Relaxed structures from a DFT study of CH3C(O)CHCHCHC adsorbed on Ru(0001)

They can include metastable forms and reference structures, such as a clean host or a free molecule. Learned potentials proposed many of the starting structures, and made any amorphous part.

A slab (C6H6ORu64), relaxed in rev-vdW-DF2 with the first 32 atoms held:
77
Lattice="10.8425 0 0 -5.4212 9.3898 0 0 0 25" pbc="T T F"
Ru 0 1.565 6
Ru 2.711 1.565 6
Ru 5.421 1.565 6
Ru 8.132 1.565 6
Ru -1.355 3.912 6
Ru 1.355 3.912 6
Ru 4.066 3.912 6
Ru 6.777 3.912 6
Ru -2.711 6.26 6
Ru 0 6.26 6
Ru 2.711 6.26 6
Ru 5.421 6.26 6
Ru -4.066 8.607 6
Ru -1.355 8.607 6
Ru 1.355 8.607 6
Ru 4.066 8.607 6
Ru 1.355 0.783 8.138
Ru 4.066 0.783 8.138
Ru 6.777 0.783 8.138
Ru 9.487 0.783 8.138
Ru 0 3.13 8.138
Ru 2.711 3.13 8.138
Ru 5.421 3.13 8.138
Ru 8.132 3.13 8.138
Ru -1.355 5.477 8.138
Ru 1.355 5.477 8.138
Ru 4.066 5.477 8.138
Ru 6.777 5.477 8.138
Ru -2.711 7.825 8.138
Ru 0 7.825 8.138
Ru 2.711 7.825 8.138
Ru 5.421 7.825 8.138
Ru -1.364 3.913 10.236
Ru 0.004 1.553 10.269
Ru 2.714 1.559 10.265
Ru 5.431 1.563 10.269
Ru 8.137 1.569 10.278
Ru 1.378 3.911 10.255
Ru 4.068 3.908 10.27
Ru 6.792 3.902 10.276
Ru -2.699 6.259 10.271
Ru 0 6.256 10.287
Ru 2.724 6.263 10.268
Ru 5.413 6.264 10.278
Ru -4.063 8.602 10.27
Ru -1.35 8.602 10.274
Ru 1.362 8.604 10.266
Ru 4.07 8.595 10.269
Ru 9.471 0.732 12.32
Ru 4.11 0.763 12.333
Ru 6.797 0.802 12.335
Ru 0.013 3.116 12.337
Ru 5.458 3.142 12.324
Ru 1.375 5.513 12.345
Ru 4.092 5.488 12.329
Ru 6.739 5.496 12.325
Ru -2.707 7.79 12.328
Ru -0.007 7.81 12.334
Ru 2.703 7.824 12.332
Ru 5.411 7.815 12.327
Ru 1.342 0.773 12.361
Ru 2.743 3.137 12.399
Ru 8.058 3.093 12.427
Ru -1.369 5.578 12.404
C -1.41 3.967 13.613
C 0.957 3.946 14.262
H 0.999 5.077 14.322
O 1.483 1.014 14.409
C -0.375 3.399 14.435
H 4.132 0.525 14.571
C 2.434 1.891 14.635
C 2.231 3.302 14.578
H 3 3.926 15.041
H -0.533 2.515 15.059
C 3.709 1.34 15.213
H 4.481 2.103 15.372
H 3.47 0.834 16.166

A slab (C6H6ORu64), relaxed in rev-vdW-DF2 with the first 32 atoms held:
77
Lattice="10.8425 0 0 -5.4212 9.3898 0 0 0 25" pbc="T T F"
Ru 0 1.565 6
Ru 2.711 1.565 6
Ru 5.421 1.565 6
Ru 8.132 1.565 6
Ru -1.355 3.912 6
Ru 1.355 3.912 6
Ru 4.066 3.912 6
Ru 6.777 3.912 6
Ru -2.711 6.26 6
Ru 0 6.26 6
Ru 2.711 6.26 6
Ru 5.421 6.26 6
Ru -4.066 8.607 6
Ru -1.355 8.607 6
Ru 1.355 8.607 6
Ru 4.066 8.607 6
Ru 1.355 0.783 8.138
Ru 4.066 0.783 8.138
Ru 6.777 0.783 8.138
Ru 9.487 0.783 8.138
Ru 0 3.13 8.138
Ru 2.711 3.13 8.138
Ru 5.421 3.13 8.138
Ru 8.132 3.13 8.138
Ru -1.355 5.477 8.138
Ru 1.355 5.477 8.138
Ru 4.066 5.477 8.138
Ru 6.777 5.477 8.138
Ru -2.711 7.825 8.138
Ru 0 7.825 8.138
Ru 2.711 7.825 8.138
Ru 5.421 7.825 8.138
Ru 5.431 6.258 10.242
Ru 5.435 1.548 10.255
Ru 0.005 1.565 10.263
Ru 2.717 1.568 10.257
Ru 8.134 1.565 10.261
Ru -1.348 3.908 10.27
Ru 1.365 3.916 10.281
Ru 4.071 3.914 10.275
Ru 6.779 3.921 10.273
Ru -2.712 6.265 10.278
Ru 0.013 6.256 10.273
Ru 2.726 6.252 10.285
Ru -4.058 8.599 10.266
Ru -1.339 8.608 10.279
Ru 1.358 8.608 10.27
Ru 4.076 8.598 10.259
Ru 1.319 0.764 12.311
Ru 4.024 0.804 12.343
Ru 6.827 0.776 12.315
Ru 9.481 0.762 12.328
Ru -0.016 3.128 12.325
Ru 8.154 3.151 12.327
Ru -1.366 5.48 12.333
Ru 1.323 5.493 12.335
Ru -2.676 7.839 12.326
Ru 0.02 7.799 12.323
Ru 2.669 7.846 12.323
Ru 2.699 3.069 12.361
Ru 5.456 3.11 12.382
Ru 6.866 5.448 12.403
Ru 5.438 7.938 12.386
Ru 3.994 5.457 12.46
C 5.553 6.37 13.6
O 3.481 1.845 14.183
C 4.727 2.185 14.545
C 5.133 3.544 14.538
C 4.524 5.99 14.519
C 4.14 4.621 14.578
H 5.297 0.143 14.996
H 6.108 3.761 14.986
H 3.175 4.388 15.043
H 3.937 6.751 15.043
C 5.498 1.166 15.343
H 6.579 1.363 15.304
H 5.17 1.245 16.395

A slab (C6H6ORu64), relaxed in rev-vdW-DF2 with the first 32 atoms held:
77
Lattice="10.8425 0 0 -5.4212 9.3898 0 0 0 25" pbc="T T F"
Ru 0 1.565 6
Ru 2.711 1.565 6
Ru 5.421 1.565 6
Ru 8.132 1.565 6
Ru -1.355 3.912 6
Ru 1.355 3.912 6
Ru 4.066 3.912 6
Ru 6.777 3.912 6
Ru -2.711 6.26 6
Ru 0 6.26 6
Ru 2.711 6.26 6
Ru 5.421 6.26 6
Ru -4.066 8.607 6
Ru -1.355 8.607 6
Ru 1.355 8.607 6
Ru 4.066 8.607 6
Ru 1.355 0.783 8.138
Ru 4.066 0.783 8.138
Ru 6.777 0.783 8.138
Ru 9.487 0.783 8.138
Ru 0 3.13 8.138
Ru 2.711 3.13 8.138
Ru 5.421 3.13 8.138
Ru 8.132 3.13 8.138
Ru -1.355 5.477 8.138
Ru 1.355 5.477 8.138
Ru 4.066 5.477 8.138
Ru 6.777 5.477 8.138
Ru -2.711 7.825 8.138
Ru 0 7.825 8.138
Ru 2.711 7.825 8.138
Ru 5.421 7.825 8.138
Ru -2.712 6.244 10.213
Ru 8.14 1.547 10.277
Ru 0.015 1.556 10.286
Ru 2.714 1.562 10.252
Ru 5.444 1.565 10.262
Ru -1.352 3.889 10.267
Ru 1.357 3.908 10.268
Ru 4.077 3.91 10.264
Ru 6.776 3.917 10.268
Ru 0.015 6.268 10.265
Ru 2.718 6.264 10.269
Ru 5.439 6.258 10.273
Ru -4.073 8.598 10.274
Ru -1.352 8.596 10.272
Ru 1.348 8.598 10.285
Ru 4.061 8.609 10.277
Ru 4.029 0.822 12.31
Ru 6.796 0.791 12.325
Ru 9.491 0.788 12.333
Ru -0.001 3.124 12.327
Ru 8.125 3.077 12.322
Ru 2.713 3.181 12.311
Ru 5.441 3.159 12.328
Ru -1.287 5.43 12.321
Ru 1.389 5.479 12.323
Ru 4.087 5.488 12.335
Ru 2.715 7.811 12.34
Ru 5.356 7.833 12.336
Ru 1.414 0.801 12.389
Ru 6.723 5.419 12.42
Ru -2.732 7.861 12.426
Ru 0 7.833 12.49
C -2.729 6.187 13.595
O 2.901 0.68 14.065
C -1.613 5.885 14.435
C -2.393 8.705 14.388
C -0.954 8.301 14.532
C -0.615 6.932 14.652
H -0.281 9.041 14.983
H -1.582 4.991 15.067
H 0.307 6.653 15.17
H -4.366 8.636 15.259
C -3.333 8.373 15.534
H -3.304 7.312 15.805
H -3.045 8.976 16.413

A slab (C6H6ORu64), relaxed in rev-vdW-DF2 with the first 32 atoms held:
77
Lattice="10.8425 0 0 -5.4212 9.3898 0 0 0 25" pbc="T T F"
Ru 0 1.565 6
Ru 2.711 1.565 6
Ru 5.421 1.565 6
Ru 8.132 1.565 6
Ru -1.355 3.912 6
Ru 1.355 3.912 6
Ru 4.066 3.912 6
Ru 6.777 3.912 6
Ru -2.711 6.26 6
Ru 0 6.26 6
Ru 2.711 6.26 6
Ru 5.421 6.26 6
Ru -4.066 8.607 6
Ru -1.355 8.607 6
Ru 1.355 8.607 6
Ru 4.066 8.607 6
Ru 1.355 0.783 8.138
Ru 4.066 0.783 8.138
Ru 6.777 0.783 8.138
Ru 9.487 0.783 8.138
Ru 0 3.13 8.138
Ru 2.711 3.13 8.138
Ru 5.421 3.13 8.138
Ru 8.132 3.13 8.138
Ru -1.355 5.477 8.138
Ru 1.355 5.477 8.138
Ru 4.066 5.477 8.138
Ru 6.777 5.477 8.138
Ru -2.711 7.825 8.138
Ru 0 7.825 8.138
Ru 2.711 7.825 8.138
Ru 5.421 7.825 8.138
Ru 4.068 3.91 10.241
Ru 0.006 1.56 10.271
Ru 2.716 1.573 10.271
Ru 5.426 1.565 10.278
Ru 8.133 1.569 10.282
Ru -1.353 3.907 10.272
Ru 1.37 3.914 10.28
Ru 6.773 3.905 10.287
Ru -2.7 6.258 10.272
Ru -0.006 6.259 10.277
Ru 2.715 6.251 10.267
Ru 5.425 6.252 10.257
Ru -4.054 8.607 10.261
Ru -1.356 8.589 10.257
Ru 1.361 8.611 10.256
Ru 4.072 8.607 10.264
Ru 1.341 0.802 12.329
Ru 9.509 0.778 12.324
Ru 0.014 3.132 12.336
Ru 8.171 3.146 12.334
Ru -1.369 5.448 12.325
Ru 1.329 5.489 12.324
Ru 6.823 5.505 12.325
Ru -2.753 7.812 12.317
Ru 0.052 7.85 12.343
Ru 2.752 7.806 12.31
Ru 5.429 7.805 12.329
Ru 6.791 0.724 12.359
Ru 4.033 0.76 12.383
Ru 2.622 3.096 12.407
Ru 4.057 5.593 12.386
Ru 5.498 3.108 12.458
C 3.94 4.024 13.595
O 0.582 8.886 14.182
C 4.36 1.203 14.539
C 4.97 3.647 14.516
C -0.663 9.232 14.547
C 5.356 2.278 14.576
H 3.386 1.425 14.987
H 6.32 2.046 15.044
H 5.555 4.409 15.04
H -1.248 7.192 14.988
C -1.436 8.214 15.344
H -2.516 8.42 15.314
H -1.103 8.282 16.395

A slab (C6H6ORu64), relaxed in rev-vdW-DF2 with the first 32 atoms held:
77
Lattice="10.8425 0 0 -5.4212 9.3898 0 0 0 25" pbc="T T F"
Ru 0 1.565 6
Ru 2.711 1.565 6
Ru 5.421 1.565 6
Ru 8.132 1.565 6
Ru -1.355 3.912 6
Ru 1.355 3.912 6
Ru 4.066 3.912 6
Ru 6.777 3.912 6
Ru -2.711 6.26 6
Ru 0 6.26 6
Ru 2.711 6.26 6
Ru 5.421 6.26 6
Ru -4.066 8.607 6
Ru -1.355 8.607 6
Ru 1.355 8.607 6
Ru 4.066 8.607 6
Ru 1.355 0.783 8.138
Ru 4.066 0.783 8.138
Ru 6.777 0.783 8.138
Ru 9.487 0.783 8.138
Ru 0 3.13 8.138
Ru 2.711 3.13 8.138
Ru 5.421 3.13 8.138
Ru 8.132 3.13 8.138
Ru -1.355 5.477 8.138
Ru 1.355 5.477 8.138
Ru 4.066 5.477 8.138
Ru 6.777 5.477 8.138
Ru -2.711 7.825 8.138
Ru 0 7.825 8.138
Ru 2.711 7.825 8.138
Ru 5.421 7.825 8.138
Ru -2.722 6.261 10.242
Ru 2.729 6.265 10.244
Ru 8.138 1.547 10.275
Ru 0.012 1.561 10.282
Ru 2.715 1.561 10.278
Ru 5.431 1.56 10.271
Ru -1.36 3.884 10.254
Ru 1.364 3.913 10.268
Ru 4.072 3.913 10.267
Ru 6.785 3.919 10.281
Ru 5.441 6.246 10.275
Ru 0.002 6.263 10.253
Ru -4.062 8.603 10.275
Ru -1.338 8.609 10.279
Ru 1.362 8.6 10.264
Ru 4.07 8.614 10.279
Ru 1.364 0.777 12.333
Ru 4.074 0.825 12.332
Ru 6.775 0.777 12.331
Ru 9.493 0.775 12.333
Ru 2.739 3.115 12.327
Ru 5.417 3.14 12.342
Ru 8.092 3.052 12.326
Ru -1.308 5.377 12.348
Ru 1.359 5.484 12.337
Ru 4.106 5.48 12.329
Ru 2.742 7.841 12.317
Ru 5.388 7.838 12.331
Ru -0.023 3.149 12.382
Ru 6.719 5.456 12.435
Ru 0.017 7.839 12.432
Ru -2.691 7.887 12.358
C -2.675 6.212 13.577
O -0.457 4.511 14.1
C 0.657 5.302 14.373
C 0.439 6.748 14.516
C -2.18 7.206 14.459
C -0.75 7.547 14.579
H 1.317 7.249 14.938
H 1.876 3.643 15.022
H -0.591 8.498 15.101
H -2.849 7.69 15.181
C 1.61 4.659 15.355
H 2.533 5.245 15.457
H 1.124 4.579 16.345
